Relaxed point defects in Sc6Ta2C7 (Fm-3m)

Each is one defect in a periodic cell, named by the atoms that it adds and removes. Nearby atoms may have rearranged, and its site needn't be the most stable one. Unless it was free, the lattice is the bulk crystal's, which may come from another functional.

One interstitial He atom (C7HeSc6Ta2), relaxed in r2SCAN with the lattice free:
16
Lattice="-4.5998 4.5998 0.0003 4.5998 0.0003 4.5998 0.0003 4.5998 -4.5998" pbc="T T T"
Ta -2.368 6.968 -2.368
Sc -0.069 4.669 -2.229
C 2.231 2.369 -0.07
Sc -0.069 2.508 -0.069
Sc -2.229 4.669 -0.069
C -0.069 4.669 -0.069
Sc 2.092 4.669 -0.069
Sc -0.069 6.829 -0.069
Sc -0.069 4.669 2.092
C 2.231 0.07 2.231
C -0.07 2.369 2.231
Ta 2.231 2.369 2.231
C 4.53 2.369 2.231
C 2.231 4.67 2.231
He 4.524 0.076 4.524
C 2.231 2.369 4.53
